Relaxed point defects in In6WO12 (R-3)

Each is one defect in a periodic cell, named by the atoms that it adds and removes. Nearby atoms may have rearranged, and its site needn't be the most stable one. Unless it was free, the lattice is the bulk crystal's, which may come from another functional.

In in place of one W atom (In25O48W3, charge -2, atomic moments summing to 0.9 μB), loosely relaxed in r2SCAN:
76
Lattice="-4.7584 -8.2418 0 4.7584 -8.2418 0 0 -5.4945 11.9342" pbc="T T T"
In 0.836 -13.124 0.145
In 1.419 -9.187 0.15
In -2.284 -10.664 0.169
O -1.136 -12.543 0.574
O 1.924 -11.19 0.562
O -0.792 -9.229 0.567
O 2.946 -7.81 1.061
O -3.465 -6.881 1.054
O 0.532 -1.795 1.059
O 1.588 -5.485 1.947
O -0.773 -6.881 1.951
O -0.814 -4.142 1.955
O 0.828 -12.793 2.474
O -1.962 -10.798 2.487
O 1.156 -9.37 2.463
In -1.33 -12.74 2.764
In 2.185 -11.265 2.764
In -0.85 -8.961 2.766
W 0.005 -5.495 2.986
In 1.36 -14.703 3.173
In -3.894 -10.303 3.158
In 2.546 -7.96 3.177
O -0.85 -14.669 3.541
O 3.611 -9.887 3.54
O -2.76 -8.409 3.54
O 0.738 -6.935 4.073
O -1.601 -5.425 4.082
O 0.875 -4.144 4.074
O -0.95 -12.289 4.91
O 1.604 -11.166 4.911
O -0.645 -9.513 4.911
O 1.122 -14.845 5.424
O -3.9 -10.034 5.416
O 2.78 -8.09 5.424
In -0.877 -14.426 5.765
In 3.416 -10.033 5.765
In -2.539 -8.509 5.761
W 0 -10.99 5.966
In 2.54 -13.47 6.171
In -3.416 -11.946 6.167
In 0.877 -7.552 6.166
O -2.78 -13.888 6.507
O 3.9 -11.945 6.516
O -1.122 -7.134 6.508
O 0.645 -12.466 7.02
O -1.604 -10.813 7.021
O 0.951 -9.69 7.02
O 1.602 -16.555 7.849
O -0.875 -17.835 7.857
O -0.738 -15.044 7.859
O 2.76 -13.57 8.391
O -3.611 -12.092 8.392
O 0.851 -7.31 8.39
In -2.545 -14.019 8.755
In 3.894 -11.677 8.773
In -1.359 -7.276 8.758
W -0.004 -16.484 8.945
In 0.85 -13.018 9.166
In -2.184 -10.714 9.168
In 1.331 -9.239 9.167
O 1.962 -11.181 9.444
O -1.155 -12.608 9.468
O -0.828 -9.186 9.457
O 0.814 -17.837 9.977
O -1.588 -16.494 9.984
O 0.773 -15.098 9.981
O -0.532 -20.184 10.873
O 3.466 -15.097 10.877
O -2.946 -14.169 10.871
O 0.792 -12.75 11.365
O -1.924 -10.789 11.37
O 1.136 -9.436 11.358
In -1.419 -12.792 11.782
In 2.284 -11.315 11.762
In -0.835 -8.855 11.786
In 0 -5.495 11.933
